Relaxed point defects in FeP4 (C2221)

Each is one defect in a periodic cell, named by the atoms that it adds and removes. Nearby atoms may have rearranged, and its site needn't be the most stable one. Unless it was free, the lattice is the bulk crystal's, which may come from another functional.

One Fe vacancy (Fe11P48, charge +2), relaxed in r2SCAN:
59
Lattice="0 -10.2047 0 -7.4836 -5.1024 5.5297 -7.4836 -5.1024 -5.5297" pbc="T T T"
P -8.369 -6.916 -4.811
P -8.536 -10.038 -4.439
P -8.872 -14.925 -4.181
P -6.092 -4.689 -4.144
P -6.426 -10.03 -3.867
P -9.148 -12.072 -3.467
P -6.6 -6.928 -3.479
P -11.59 -13.435 -2.051
P -4.127 -8.343 -2.052
P -9.086 -8.337 -2.033
P -6.419 -13.594 -1.875
P -8.875 -15.446 -1.771
P -6.442 -10.432 -1.692
P -11.441 -10.374 -1.605
P -3.903 -5.304 -1.619
Fe -12.46 -17.077 -1.396
Fe -9.978 -11.975 -1.362
Fe -4.984 -12.014 -1.412
Fe -7.494 -6.865 -1.414
Fe -2.496 -6.913 -1.35
P -11.005 -15.469 -1.157
P -8.536 -10.392 -1.085
P -3.576 -10.404 -1.138
P -13.567 -10.335 -0.974
P -5.997 -5.376 -0.957
P -13.365 -13.453 -0.756
P -8.374 -13.466 -0.823
P -5.902 -8.377 -0.756
P -10.857 -8.347 -0.73
P -3.357 -3.255 -0.73
P -13.29 -17.162 0.712
P -8.371 -6.959 0.724
P -10.896 -12.051 0.754
P -5.865 -12.054 0.762
P -3.419 -6.937 0.787
P -11.03 -15.1 1.031
P -3.546 -9.99 1.021
P -8.533 -10.018 1.081
P -6.033 -4.933 1.173
Fe -12.492 -13.521 1.363
Fe -7.481 -13.545 1.406
Fe -9.96 -8.43 1.394
Fe -5.002 -8.426 1.362
Fe -2.474 -3.319 1.392
P -8.932 -15.139 1.586
P -11.414 -9.986 1.736
P -6.428 -10.015 1.676
P -3.931 -4.895 1.723
P -11.538 -17.154 1.99
P -9.103 -12.064 2.024
P -4.066 -12.061 2.021
P -6.594 -6.967 2.049
P -9.062 -8.363 3.504
P -6.584 -13.453 3.574
P -8.967 -15.595 3.72
P -6.423 -10.398 3.856
Fe -7.469 -6.868 4.17
P -8.519 -10.428 4.462
P -8.537 -13.593 4.608

One Fe vacancy (Fe11P48, charge -2), relaxed in r2SCAN:
59
Lattice="0 -10.2047 0 -7.4836 -5.1024 5.5297 -7.4836 -5.1024 -5.5297" pbc="T T T"
P -8.373 -6.917 -4.791
P -8.541 -10.032 -4.442
P -6.09 -4.762 -4.3
P -8.853 -14.958 -4.015
P -6.419 -10.025 -3.865
P -9.139 -12.083 -3.502
P -6.588 -6.93 -3.49
P -6.453 -13.564 -1.952
P -11.585 -13.436 -2.034
P -9.08 -8.335 -2.039
P -4.114 -8.335 -2.041
P -8.916 -15.492 -1.785
P -6.429 -10.424 -1.685
P -3.929 -5.29 -1.673
P -11.447 -10.389 -1.642
Fe -12.453 -17.076 -1.392
Fe -9.993 -11.969 -1.374
Fe -4.967 -11.981 -1.362
Fe -7.48 -6.88 -1.384
Fe -2.507 -6.88 -1.408
P -10.997 -15.491 -1.118
P -8.534 -10.401 -1.1
P -3.545 -10.39 -1.088
P -13.526 -10.385 -0.971
P -6.018 -5.307 -1.007
P -8.353 -13.482 -0.806
P -5.896 -8.368 -0.753
P -13.369 -13.451 -0.741
P -10.864 -8.347 -0.745
P -3.369 -3.249 -0.745
P -13.322 -17.163 0.744
P -8.369 -6.948 0.728
P -10.88 -12.053 0.75
P -5.878 -12.063 0.76
P -3.409 -6.933 0.765
P -11.019 -15.112 1.069
P -8.532 -10.019 1.068
P -3.513 -10 1.079
P -6.041 -4.915 1.15
Fe -12.483 -13.524 1.385
Fe -7.485 -13.544 1.379
Fe -9.966 -8.434 1.379
Fe -4.996 -8.433 1.381
Fe -2.475 -3.322 1.379
P -8.922 -15.12 1.609
P -11.438 -10.003 1.669
P -6.427 -10.015 1.684
P -3.946 -4.895 1.696
P -11.559 -17.151 2.016
P -9.086 -12.076 2.014
P -4.089 -12.065 2.03
P -6.595 -6.959 2.046
P -9.069 -8.356 3.502
P -6.612 -13.473 3.558
P -8.941 -15.52 3.777
P -6.423 -10.408 3.866
Fe -7.482 -6.881 4.155
P -8.53 -10.422 4.451
P -8.516 -13.564 4.698

One Fe vacancy (Fe11P48, charge +1, atomic moments summing to 0.8 μB), loosely relaxed in r2SCAN:
59
Lattice="0 -10.2047 0 -7.4836 -5.1024 5.5297 -7.4836 -5.1024 -5.5297" pbc="T T T"
P -8.362 -6.911 -4.814
P -8.535 -10.04 -4.441
P -8.835 -14.902 -4.182
P -6.123 -4.694 -4.152
P -6.425 -10.032 -3.864
P -9.156 -12.081 -3.467
P -6.604 -6.925 -3.476
P -4.128 -8.344 -2.053
P -11.593 -13.438 -2.048
P -9.079 -8.335 -2.031
P -6.415 -13.6 -1.889
P -8.875 -15.448 -1.792
P -6.439 -10.436 -1.688
P -11.446 -10.378 -1.604
P -3.908 -5.301 -1.627
Fe -12.456 -17.081 -1.394
Fe -9.987 -11.977 -1.367
Fe -4.978 -12.009 -1.396
Fe -7.488 -6.87 -1.398
Fe -2.503 -6.908 -1.365
P -10.996 -15.474 -1.158
P -8.538 -10.398 -1.087
P -3.571 -10.402 -1.133
P -13.565 -10.346 -0.954
P -5.998 -5.363 -0.96
P -13.372 -13.451 -0.753
P -8.364 -13.47 -0.812
P -5.903 -8.379 -0.756
P -10.855 -8.348 -0.732
P -3.356 -3.256 -0.729
P -13.292 -17.166 0.713
P -8.371 -6.954 0.727
P -5.862 -12.051 0.764
P -10.899 -12.047 0.752
P -3.419 -6.94 0.779
P -11.026 -15.101 1.031
P -3.523 -9.978 1.023
P -8.534 -10.02 1.078
P -6.036 -4.926 1.174
Fe -12.492 -13.523 1.365
Fe -7.48 -13.541 1.398
Fe -9.965 -8.432 1.392
Fe -4.997 -8.43 1.365
Fe -2.472 -3.318 1.393
P -8.927 -15.128 1.585
P -11.434 -9.978 1.729
P -6.427 -10.015 1.678
P -3.934 -4.893 1.722
P -11.543 -17.155 1.997
P -9.102 -12.064 2.022
P -4.062 -12.055 2.026
P -6.594 -6.965 2.048
P -9.062 -8.365 3.505
P -6.595 -13.464 3.568
P -8.966 -15.582 3.724
P -6.422 -10.403 3.857
Fe -7.476 -6.873 4.159
P -8.521 -10.432 4.458
P -8.548 -13.605 4.631

One Fe vacancy (Fe11P48, charge -1, atomic moments summing to 0.8 μB), loosely relaxed in r2SCAN:
59
Lattice="0 -10.2047 0 -7.4836 -5.1024 5.5297 -7.4836 -5.1024 -5.5297" pbc="T T T"
P -8.361 -6.908 -4.812
P -8.537 -10.036 -4.44
P -6.123 -4.738 -4.241
P -8.818 -14.898 -4.127
P -6.421 -10.03 -3.862
P -9.153 -12.087 -3.481
P -6.6 -6.924 -3.484
P -11.59 -13.438 -2.04
P -9.077 -8.333 -2.034
P -4.123 -8.341 -2.048
P -6.435 -13.581 -1.924
P -8.89 -15.461 -1.805
P -6.432 -10.432 -1.682
P -3.924 -5.294 -1.652
P -11.449 -10.386 -1.621
Fe -12.45 -17.077 -1.387
Fe -9.992 -11.97 -1.373
Fe -4.971 -11.993 -1.367
Fe -7.484 -6.877 -1.386
Fe -2.509 -6.895 -1.387
P -10.987 -15.48 -1.14
P -8.535 -10.399 -1.092
P -3.558 -10.395 -1.11
P -13.54 -10.379 -0.95
P -6.013 -5.325 -0.984
P -8.351 -13.476 -0.8
P -5.902 -8.373 -0.756
P -13.373 -13.453 -0.747
P -10.858 -8.347 -0.738
P -3.364 -3.253 -0.736
P -13.31 -17.169 0.728
P -8.37 -6.95 0.725
P -5.868 -12.056 0.768
P -10.89 -12.049 0.752
P -3.415 -6.936 0.77
P -11.026 -15.108 1.049
P -3.506 -9.979 1.048
P -8.533 -10.02 1.074
P -6.039 -4.921 1.166
Fe -12.489 -13.522 1.374
Fe -7.483 -13.547 1.4
Fe -9.97 -8.436 1.386
Fe -4.995 -8.431 1.372
Fe -2.472 -3.316 1.386
P -8.927 -15.125 1.594
P -11.447 -9.989 1.696
P -6.424 -10.015 1.682
P -3.941 -4.892 1.711
P -11.557 -17.157 2.012
P -9.093 -12.07 2.021
P -4.071 -12.054 2.034
P -6.596 -6.963 2.045
P -9.067 -8.363 3.504
P -6.6 -13.474 3.572
P -8.956 -15.555 3.744
P -6.423 -10.408 3.862
Fe -7.481 -6.885 4.148
P -8.527 -10.431 4.456
P -8.543 -13.598 4.665

One P vacancy (Fe12P47, charge +1), loosely relaxed in r2SCAN:
59
Lattice="0 -10.2047 0 -7.4836 -5.1024 5.5297 -7.4836 -5.1024 -5.5297" pbc="T T T"
P -8.38 -6.962 -4.781
P -6.04 -4.933 -4.455
P -8.502 -10.029 -4.437
Fe -7.488 -13.553 -4.16
P -8.929 -15.122 -3.857
P -6.4 -10.121 -3.79
P -9.073 -12.074 -3.506
P -6.605 -6.991 -3.489
P -6.61 -13.427 -2.074
P -9.073 -8.354 -2.051
P -11.58 -13.438 -2.004
P -4.119 -8.322 -2.003
P -8.927 -15.499 -1.669
P -11.401 -10.394 -1.686
P -3.924 -5.291 -1.697
Fe -4.959 -12.01 -1.46
Fe -12.478 -17.083 -1.403
Fe -9.945 -11.975 -1.383
Fe -7.468 -6.901 -1.355
Fe -2.491 -6.877 -1.378
P -11.042 -15.503 -1.084
P -8.467 -10.418 -1.125
P -3.601 -10.39 -1.088
P -6.023 -5.268 -1.088
P -10.873 -8.352 -0.786
P -3.399 -3.225 -0.779
P -13.386 -13.471 -0.732
P -8.37 -13.455 -0.748
P -5.81 -8.07 -0.589
P -13.356 -17.196 0.718
P -10.878 -12.08 0.748
P -5.902 -12.026 0.688
P -8.382 -6.954 0.759
P -3.365 -6.938 0.762
P -8.533 -10.036 1.039
P -11.036 -15.136 1.097
P -3.563 -10.002 1.08
P -6.038 -4.896 1.081
Fe -9.968 -8.447 1.34
Fe -7.488 -13.532 1.369
Fe -4.999 -8.384 1.379
Fe -2.489 -3.32 1.365
Fe -12.496 -13.578 1.455
P -6.441 -9.997 1.649
P -8.93 -15.109 1.678
P -11.417 -10.025 1.651
P -3.927 -4.904 1.668
P -11.568 -17.218 1.994
P -9.086 -12.079 2.029
P -4.124 -12.064 1.995
P -6.608 -6.951 2.056
P -6.595 -13.445 3.484
P -9.083 -8.335 3.477
P -6.437 -10.396 3.834
P -8.948 -15.493 3.86
Fe -7.49 -6.875 4.154
P -8.536 -10.398 4.439
P -6.034 -5.293 4.441
P -8.382 -13.463 4.779

One P vacancy (Fe12P47, charge -1), loosely relaxed in r2SCAN:
59
Lattice="0 -10.2047 0 -7.4836 -5.1024 5.5297 -7.4836 -5.1024 -5.5297" pbc="T T T"
P -8.38 -6.967 -4.781
P -6.043 -4.93 -4.454
P -8.459 -10.043 -4.402
Fe -7.492 -13.559 -4.169
P -8.932 -15.122 -3.866
P -6.348 -10.195 -3.695
P -9.078 -12.071 -3.482
P -6.604 -7.008 -3.496
P -6.613 -13.411 -2.086
P -11.586 -13.43 -2.011
P -9.071 -8.375 -2.031
P -4.145 -8.329 -2.027
P -8.931 -15.496 -1.68
P -11.388 -10.398 -1.665
P -3.929 -5.29 -1.689
Fe -4.945 -12.011 -1.484
Fe -12.471 -17.093 -1.425
Fe -9.979 -11.995 -1.364
Fe -7.473 -6.887 -1.359
Fe -2.497 -6.875 -1.373
P -11.04 -15.505 -1.098
P -8.359 -10.414 -1.086
P -3.609 -10.39 -1.097
P -6.029 -5.262 -1.087
P -8.378 -13.44 -0.755
P -10.867 -8.349 -0.772
P -3.4 -3.226 -0.768
P -13.38 -13.479 -0.723
P -5.83 -8.094 -0.603
P -13.353 -17.165 0.687
P -5.9 -12.011 0.661
P -10.889 -12.071 0.755
P -8.387 -6.956 0.759
P -3.365 -6.944 0.768
P -8.576 -10.024 1.015
P -11.039 -15.124 1.072
P -3.565 -10.009 1.071
P -6.033 -4.892 1.08
Fe -12.488 -13.561 1.412
Fe -7.486 -13.528 1.361
Fe -9.977 -8.428 1.369
Fe -5.008 -8.393 1.373
Fe -2.48 -3.33 1.375
P -6.472 -9.997 1.649
P -8.932 -15.1 1.666
P -11.42 -10.016 1.663
P -3.919 -4.905 1.682
P -11.569 -17.21 1.975
P -9.098 -12.061 2.027
P -4.124 -12.066 1.985
P -6.609 -6.955 2.052
P -6.595 -13.443 3.477
P -9.088 -8.339 3.487
P -8.952 -15.489 3.85
P -6.438 -10.401 3.832
Fe -7.494 -6.87 4.15
P -6.029 -5.292 4.444
P -8.536 -10.395 4.469
P -8.385 -13.459 4.772

One P vacancy (Fe12P47, charge -3, atomic moments summing to 1.7 μB), loosely relaxed in r2SCAN:
59
Lattice="0 -10.2047 0 -7.4836 -5.1024 5.5297 -7.4836 -5.1024 -5.5297" pbc="T T T"
P -8.379 -6.965 -4.779
P -6.043 -4.919 -4.452
P -8.459 -10.03 -4.442
Fe -7.495 -13.555 -4.172
P -8.942 -15.116 -3.87
P -6.396 -10.157 -3.699
P -9.08 -12.056 -3.492
P -6.605 -6.997 -3.484
P -6.601 -13.401 -2.072
P -11.59 -13.43 -2.008
P -9.059 -8.395 -2.014
P -4.151 -8.338 -2.004
P -8.939 -15.487 -1.685
P -11.392 -10.392 -1.663
P -3.924 -5.302 -1.68
Fe -12.467 -17.091 -1.421
Fe -9.999 -11.99 -1.363
Fe -4.92 -12.045 -1.448
Fe -2.491 -6.886 -1.379
Fe -7.495 -6.848 -1.368
P -11.038 -15.495 -1.095
P -8.345 -10.424 -1.099
P -3.616 -10.392 -1.113
P -6.036 -5.275 -1.094
P -8.384 -13.433 -0.765
P -10.86 -8.348 -0.769
P -3.387 -3.249 -0.753
P -13.377 -13.479 -0.707
P -5.852 -8.21 -0.637
P -5.888 -12.01 0.638
P -13.362 -17.137 0.703
P -10.89 -12.069 0.755
P -8.382 -6.952 0.752
P -3.376 -6.953 0.769
P -8.566 -10.02 1.005
P -11.042 -15.119 1.072
P -3.566 -10.009 1.062
P -6.025 -4.889 1.069
Fe -12.487 -13.547 1.405
Fe -7.485 -13.525 1.355
Fe -9.977 -8.425 1.372
Fe -4.986 -8.396 1.416
Fe -2.471 -3.337 1.376
P -8.933 -15.097 1.663
P -11.418 -10.01 1.674
P -6.46 -9.995 1.654
P -3.915 -4.9 1.68
P -11.579 -17.193 2
P -9.098 -12.059 2.021
P -4.116 -12.062 1.984
P -6.597 -6.956 2.046
P -6.593 -13.438 3.471
P -9.091 -8.357 3.493
P -8.956 -15.493 3.848
P -6.436 -10.402 3.838
Fe -7.494 -6.872 4.153
P -6.031 -5.292 4.445
P -8.536 -10.401 4.457
P -8.382 -13.46 4.765

One P vacancy (Fe12P47, charge -2, atomic moments summing to 0.8 μB), loosely relaxed in r2SCAN:
59
Lattice="0 -10.2047 0 -7.4836 -5.1024 5.5297 -7.4836 -5.1024 -5.5297" pbc="T T T"
P -8.378 -6.963 -4.78
P -6.044 -4.927 -4.456
P -8.456 -10.039 -4.397
Fe -7.493 -13.557 -4.172
P -8.938 -15.117 -3.868
P -6.346 -10.188 -3.689
P -9.084 -12.065 -3.481
P -6.609 -7.002 -3.485
P -6.607 -13.415 -2.074
P -11.592 -13.432 -2.004
P -9.057 -8.393 -2.016
P -4.153 -8.324 -2.009
P -8.94 -15.488 -1.686
P -11.392 -10.396 -1.663
P -3.935 -5.295 -1.689
Fe -4.94 -12.005 -1.489
Fe -12.47 -17.097 -1.425
Fe -10.003 -11.996 -1.359
Fe -2.492 -6.873 -1.372
Fe -7.495 -6.848 -1.371
P -11.044 -15.5 -1.094
P -8.358 -10.434 -1.094
P -3.599 -10.382 -1.101
P -6.039 -5.273 -1.09
P -8.385 -13.432 -0.762
P -10.861 -8.352 -0.775
P -3.402 -3.225 -0.771
P -13.383 -13.48 -0.717
P -5.85 -8.199 -0.635
P -13.352 -17.161 0.689
P -5.897 -12.005 0.657
P -8.38 -6.953 0.749
P -10.89 -12.073 0.756
P -3.376 -6.947 0.773
P -8.566 -10.024 1.004
P -11.037 -15.119 1.076
P -3.563 -10.003 1.068
P -6.029 -4.892 1.074
Fe -12.489 -13.556 1.415
Fe -7.485 -13.524 1.358
Fe -9.972 -8.43 1.37
Fe -4.985 -8.392 1.416
Fe -2.479 -3.33 1.37
P -6.46 -9.984 1.644
P -8.929 -15.1 1.667
P -11.42 -10.014 1.665
P -3.918 -4.902 1.681
P -11.565 -17.208 1.972
P -9.097 -12.058 2.027
P -4.117 -12.064 1.983
P -6.597 -6.954 2.045
P -6.595 -13.442 3.472
P -9.088 -8.337 3.485
P -6.441 -10.402 3.828
P -8.948 -15.488 3.852
Fe -7.494 -6.871 4.15
P -6.032 -5.292 4.441
P -8.535 -10.396 4.475
P -8.382 -13.456 4.771

One P vacancy (Fe12P47, charge -4, atomic moments summing to 0.9 μB), loosely relaxed in r2SCAN:
59
Lattice="0 -10.2047 0 -7.4836 -5.1024 5.5297 -7.4836 -5.1024 -5.5297" pbc="T T T"
P -8.377 -6.961 -4.777
P -6.043 -4.914 -4.454
P -8.451 -10.028 -4.443
Fe -7.493 -13.547 -4.171
P -8.943 -15.109 -3.869
P -6.39 -10.153 -3.68
P -9.087 -12.049 -3.49
P -6.607 -6.993 -3.472
P -6.597 -13.403 -2.062
P -11.594 -13.429 -2.002
P -9.051 -8.406 -2.009
P -4.18 -8.327 -1.975
P -8.941 -15.488 -1.688
P -11.394 -10.389 -1.661
P -3.927 -5.308 -1.681
Fe -4.91 -12.048 -1.452
Fe -12.464 -17.087 -1.427
Fe -10.024 -11.989 -1.354
Fe -2.489 -6.888 -1.385
Fe -7.509 -6.827 -1.375
P -11.039 -15.487 -1.089
P -8.351 -10.455 -1.105
P -3.611 -10.382 -1.114
P -6.043 -5.292 -1.094
P -8.391 -13.429 -0.768
P -10.857 -8.351 -0.773
P -3.383 -3.251 -0.758
P -13.379 -13.481 -0.704
P -5.901 -8.36 -0.658
P -5.886 -12.001 0.632
P -13.358 -17.131 0.702
P -8.371 -6.946 0.742
P -10.892 -12.07 0.758
P -3.383 -6.951 0.767
P -8.555 -10.019 0.992
P -11.041 -15.113 1.079
P -3.561 -9.996 1.062
P -6.023 -4.887 1.065
Fe -12.49 -13.541 1.41
Fe -7.485 -13.522 1.355
Fe -9.971 -8.422 1.366
Fe -2.468 -3.34 1.37
Fe -4.96 -8.38 1.452
P -6.444 -9.972 1.63
P -8.932 -15.096 1.669
P -11.417 -10.004 1.674
P -3.915 -4.895 1.68
P -11.575 -17.192 1.999
P -9.095 -12.055 2.02
P -4.109 -12.059 1.977
P -6.584 -6.955 2.041
P -6.592 -13.433 3.469
P -9.087 -8.356 3.489
P -6.439 -10.399 3.824
P -8.956 -15.49 3.856
Fe -7.496 -6.871 4.155
P -6.035 -5.29 4.443
P -8.535 -10.404 4.458
P -8.38 -13.456 4.766

One interstitial Fe atom (Fe13P48, charge +2, atomic moments summing to 1.9 μB), loosely relaxed in r2SCAN:
61
Lattice="0 -10.2047 0 -7.4836 -5.1024 5.5297 -7.4836 -5.1024 -5.5297" pbc="T T T"
P -8.37 -6.972 -4.793
P -8.53 -10 -4.441
P -6.056 -4.899 -4.431
Fe -7.485 -13.537 -4.144
P -8.928 -15.134 -3.903
P -6.429 -10.016 -3.856
P -9.084 -12.061 -3.507
P -6.602 -6.963 -3.494
P -11.6 -13.457 -2.071
P -6.539 -13.449 -2.042
P -9.085 -8.346 -2.03
P -4.085 -8.334 -2.031
P -8.934 -15.547 -1.751
P -11.427 -10.386 -1.679
P -6.419 -10.399 -1.675
P -3.927 -5.288 -1.635
Fe -12.481 -17.096 -1.386
Fe -9.997 -11.99 -1.382
Fe -4.977 -11.985 -1.393
Fe -7.479 -6.88 -1.386
Fe -2.479 -6.86 -1.371
P -11.046 -15.515 -1.146
P -8.527 -10.399 -1.084
P -3.54 -10.391 -1.101
P -6.037 -5.294 -1.072
P -8.417 -13.504 -0.923
P -13.374 -13.477 -0.782
P -5.876 -8.357 -0.756
P -10.87 -8.353 -0.744
P -3.379 -3.245 -0.734
P -11.15 -11.862 0.649
P -13.377 -17.17 0.747
P -8.358 -6.987 0.738
Fe -9.825 -13.497 0.759
P -5.881 -12.05 0.751
P -3.388 -6.949 0.755
P -11.135 -15.195 1.028
P -8.526 -10.012 1.081
P -3.548 -10.021 1.059
P -6.018 -4.928 1.095
Fe -12.451 -13.518 1.335
Fe -7.437 -13.538 1.446
Fe -9.979 -8.429 1.389
Fe -4.982 -8.428 1.367
Fe -2.488 -3.329 1.387
P -6.418 -10.008 1.666
P -11.442 -9.94 1.734
P -3.922 -4.908 1.671
P -8.813 -15.194 1.754
P -4.093 -12.077 2.018
P -6.573 -6.984 2.026
P -11.585 -17.219 2.05
P -8.986 -12.017 2.139
P -6.575 -13.448 3.52
P -9.081 -8.339 3.501
P -6.435 -10.416 3.843
P -8.91 -15.504 3.897
Fe -7.473 -6.891 4.152
P -8.526 -10.379 4.462
P -6.036 -5.308 4.457
P -8.374 -13.446 4.795

One interstitial Fe atom (Fe13P48, charge +4), loosely relaxed in r2SCAN:
61
Lattice="0 -10.2047 0 -7.4836 -5.1024 5.5297 -7.4836 -5.1024 -5.5297" pbc="T T T"
P -8.394 -6.974 -4.818
P -8.539 -10.028 -4.45
P -6.038 -4.917 -4.462
Fe -7.5 -13.545 -4.109
P -8.925 -15.126 -3.874
P -6.437 -10.013 -3.858
P -6.574 -7.009 -3.575
P -9.106 -12.075 -3.494
P -6.598 -13.352 -2.096
P -9.1 -8.389 -2.077
P -4.085 -8.345 -2.06
P -11.571 -13.445 -2.042
P -9.021 -15.742 -1.736
P -11.408 -10.409 -1.652
P -6.424 -10.41 -1.682
P -3.911 -5.275 -1.676
Fe -7.438 -7.007 -1.47
Fe -12.487 -17.088 -1.354
Fe -9.957 -12 -1.368
Fe -4.99 -12.001 -1.364
Fe -2.507 -6.87 -1.379
P -6.064 -5.362 -1.399
P -11.074 -15.508 -1.081
P -8.53 -10.398 -1.084
P -3.557 -10.388 -1.104
P -13.368 -13.46 -0.766
P -10.872 -8.352 -0.752
P -5.848 -8.395 -0.78
P -3.395 -3.247 -0.735
P -8.299 -13.236 -0.622
Fe -7.738 -15.32 0.013
P -8.302 -7.185 0.612
P -10.873 -12.061 0.746
P -3.396 -6.959 0.73
P -13.366 -17.156 0.761
P -5.849 -12.013 0.778
P -11.077 -15.102 1.075
P -8.532 -10.015 1.077
P -3.559 -10.022 1.098
Fe -12.491 -13.525 1.348
Fe -9.959 -8.413 1.362
Fe -4.993 -8.408 1.36
P -6.059 -4.83 1.399
Fe -2.506 -3.337 1.372
Fe -7.44 -13.4 1.459
P -11.41 -10.002 1.641
P -9.027 -14.862 1.741
P -6.426 -9.998 1.677
P -3.908 -4.929 1.672
P -11.568 -17.169 2.033
P -4.083 -12.065 2.05
P -9.101 -12.022 2.066
P -6.602 -7.053 2.086
P -9.105 -8.337 3.484
P -6.572 -13.401 3.565
P -8.924 -15.491 3.869
P -6.437 -10.396 3.852
Fe -7.5 -6.869 4.101
P -8.539 -10.384 4.443
P -6.039 -5.292 4.453
P -8.395 -13.435 4.816

One interstitial Fe atom (Fe13P48, charge -2, atomic moments summing to 1.9 μB), loosely relaxed in r2SCAN:
61
Lattice="0 -10.2047 0 -7.4836 -5.1024 5.5297 -7.4836 -5.1024 -5.5297" pbc="T T T"
P -8.338 -6.983 -4.864
P -8.513 -10.018 -4.452
Fe -7.455 -13.518 -4.121
P -8.886 -15.118 -3.966
P -6.403 -10.007 -3.858
P -9.068 -12.065 -3.472
P -6.56 -6.988 -3.549
P -9.094 -16.008 -2.05
P -11.525 -13.451 -2.058
P -4.072 -8.353 -2.055
P -9.073 -8.327 -2.079
P -6.608 -13.45 -1.976
P -11.404 -10.386 -1.693
P -6.403 -10.413 -1.678
P -3.943 -5.292 -1.662
Fe -4.956 -11.99 -1.375
Fe -9.959 -11.936 -1.377
Fe -7.391 -6.97 -1.449
Fe -12.473 -17.086 -1.338
Fe -2.483 -6.87 -1.345
P -10.935 -15.529 -1.128
P -8.506 -10.389 -1.073
P -3.527 -10.402 -1.062
P -6.073 -5.292 -1.082
P -13.325 -13.466 -0.788
P -5.834 -8.378 -0.761
P -3.366 -3.256 -0.762
P -10.857 -8.352 -0.749
P -8.351 -13.316 -0.616
Fe -8.98 -15.306 0.004
P -8.35 -7.091 0.617
P -10.857 -12.06 0.745
P -13.327 -17.151 0.784
P -5.832 -12.033 0.754
P -3.368 -6.95 0.76
P -10.935 -15.087 1.114
P -13.5 -10.011 1.08
P -8.506 -10.022 1.063
P -3.529 -10.01 1.059
P -6.076 -4.915 1.075
Fe -12.476 -13.53 1.331
Fe -2.482 -3.331 1.343
Fe -7.388 -13.441 1.441
Fe -9.96 -8.476 1.37
Fe -4.956 -8.421 1.369
P -11.405 -10.025 1.686
P -6.404 -9.996 1.672
P -3.944 -4.911 1.656
P -11.525 -17.164 2.048
P -4.077 -12.06 2.048
P -6.607 -6.961 1.969
P -9.103 -14.59 2.053
P -9.074 -12.086 2.072
P -6.561 -13.424 3.541
P -9.068 -8.345 3.462
P -6.402 -10.403 3.851
P -8.884 -15.497 3.962
Fe -7.453 -6.895 4.113
P -8.512 -10.391 4.447
P -6.016 -5.296 4.439
P -8.342 -13.43 4.861

One interstitial Fe atom (Fe13P48, charge -4), loosely relaxed in r2SCAN:
61
Lattice="0 -10.2047 0 -7.4836 -5.1024 5.5297 -7.4836 -5.1024 -5.5297" pbc="T T T"
P -8.338 -6.972 -4.883
P -8.514 -10.019 -4.451
Fe -7.451 -13.528 -4.105
P -8.882 -15.138 -3.941
P -6.409 -10.014 -3.839
P -9.069 -12.071 -3.454
P -6.559 -6.997 -3.545
P -9.149 -16.096 -2.053
P -11.527 -13.446 -2.053
P -4.062 -8.364 -2.051
P -9.104 -8.198 -2.137
P -6.604 -13.456 -1.963
P -11.387 -10.373 -1.688
P -6.406 -10.428 -1.658
P -3.935 -5.292 -1.662
Fe -7.334 -6.969 -1.459
Fe -4.945 -11.994 -1.375
Fe -9.959 -11.939 -1.367
Fe -12.484 -17.079 -1.345
Fe -2.487 -6.871 -1.313
P -10.966 -15.48 -1.094
P -13.488 -10.388 -1.088
P -8.495 -10.383 -1.058
P -3.514 -10.405 -1.059
P -6.067 -5.294 -1.082
P -13.334 -13.458 -0.789
P -5.828 -8.386 -0.767
P -10.853 -8.333 -0.76
P -3.365 -3.258 -0.776
P -8.346 -13.332 -0.593
Fe -9.025 -15.31 -0.003
P -8.344 -7.079 0.589
P -13.334 -17.158 0.785
P -10.853 -12.078 0.756
P -5.827 -12.026 0.763
P -3.363 -6.947 0.77
P -10.967 -15.135 1.081
P -13.489 -10.02 1.081
P -8.495 -10.031 1.051
P -3.516 -10.003 1.058
P -6.068 -4.912 1.077
Fe -12.485 -13.538 1.337
Fe -2.49 -3.336 1.305
Fe -9.958 -8.475 1.36
Fe -4.945 -8.412 1.37
Fe -7.338 -13.441 1.454
P -11.39 -10.037 1.682
P -6.404 -9.982 1.654
P -3.938 -4.913 1.656
P -11.526 -17.169 2.045
P -9.151 -14.521 2.049
P -4.067 -12.051 2.041
P -6.607 -6.954 1.959
P -9.098 -12.196 2.122
P -9.067 -8.339 3.447
P -6.56 -13.414 3.538
P -6.407 -10.395 3.835
P -8.882 -15.476 3.938
Fe -7.451 -6.881 4.102
P -8.514 -10.391 4.445
P -8.34 -13.442 4.881

One interstitial Fe atom (Fe13P48, charge +3, atomic moments summing to 1 μB), loosely relaxed in r2SCAN:
61
Lattice="0 -10.2047 0 -7.4836 -5.1024 5.5297 -7.4836 -5.1024 -5.5297" pbc="T T T"
P -8.371 -6.974 -4.798
P -8.54 -10.003 -4.443
P -6.058 -4.904 -4.43
Fe -7.479 -13.533 -4.137
P -8.926 -15.137 -3.916
P -6.44 -10.011 -3.857
P -9.089 -12.059 -3.505
P -6.61 -6.961 -3.492
P -11.608 -13.435 -2.075
P -6.515 -13.446 -2.045
P -9.083 -8.342 -2.032
P -4.093 -8.334 -2.027
P -8.92 -15.535 -1.764
P -11.426 -10.368 -1.673
P -6.412 -10.402 -1.672
P -3.925 -5.29 -1.635
Fe -4.968 -11.991 -1.389
Fe -7.479 -6.877 -1.387
Fe -2.479 -6.874 -1.393
Fe -12.464 -17.072 -1.346
Fe -10.003 -11.989 -1.341
P -11.023 -15.457 -1.156
P -8.523 -10.393 -1.082
P -3.537 -10.388 -1.1
P -6.034 -5.298 -1.067
P -8.4 -13.496 -0.942
P -13.385 -13.467 -0.788
P -5.88 -8.356 -0.753
P -10.856 -8.348 -0.732
P -3.372 -3.248 -0.729
P -11.141 -11.881 0.646
Fe -9.858 -13.567 0.687
P -8.358 -6.984 0.738
P -13.384 -17.17 0.762
P -5.872 -12.052 0.756
P -3.393 -6.954 0.754
P -11.172 -15.206 1.077
P -8.536 -10.024 1.076
P -3.547 -10.018 1.058
P -6.015 -4.934 1.096
Fe -12.461 -13.509 1.316
Fe -7.44 -13.538 1.432
Fe -9.98 -8.435 1.395
Fe -4.987 -8.431 1.367
Fe -2.487 -3.328 1.391
P -6.424 -10.02 1.669
P -11.44 -9.941 1.741
P -3.917 -4.909 1.67
P -8.808 -15.195 1.755
P -4.081 -12.066 2.024
P -6.575 -6.985 2.023
P -11.589 -17.232 2.066
P -9.001 -12.069 2.115
P -6.569 -13.433 3.52
P -9.08 -8.34 3.502
P -6.434 -10.413 3.85
P -8.905 -15.496 3.896
Fe -7.473 -6.884 4.146
P -8.528 -10.382 4.454
P -6.036 -5.304 4.457
P -8.37 -13.439 4.795
